Relaxed surfaces of LaAsS (Pnma)

Miller indices refer to the conventional cell with roughly a = 17.5 Å, b = 4.0 Å, c = 4.1 Å. A slab's termination, or an adsorbate's site, needn't be the most stable one. Unless it was free, the lattice is the bulk crystal's, which may come from another functional.

A (100) slab (4 As, 4 La and 4 S atoms), relaxed in r2SCAN+rVV10:
12
Lattice="3.9571 0 0 0 4.0617 0 0 0 31.0696" pbc="T T F"
S 0.989 3.103 7.761
La 2.968 1.083 8.533
As 2.968 3.262 11.067
As 0.989 0.808 11.152
La 0.989 2.974 13.7
S 2.968 0.955 14.399
S 0.989 2.986 16.671
La 2.968 0.943 17.369
As 2.968 2.839 19.918
As 0.989 1.231 20.003
La 0.989 3.113 22.536
S 2.968 1.072 23.309
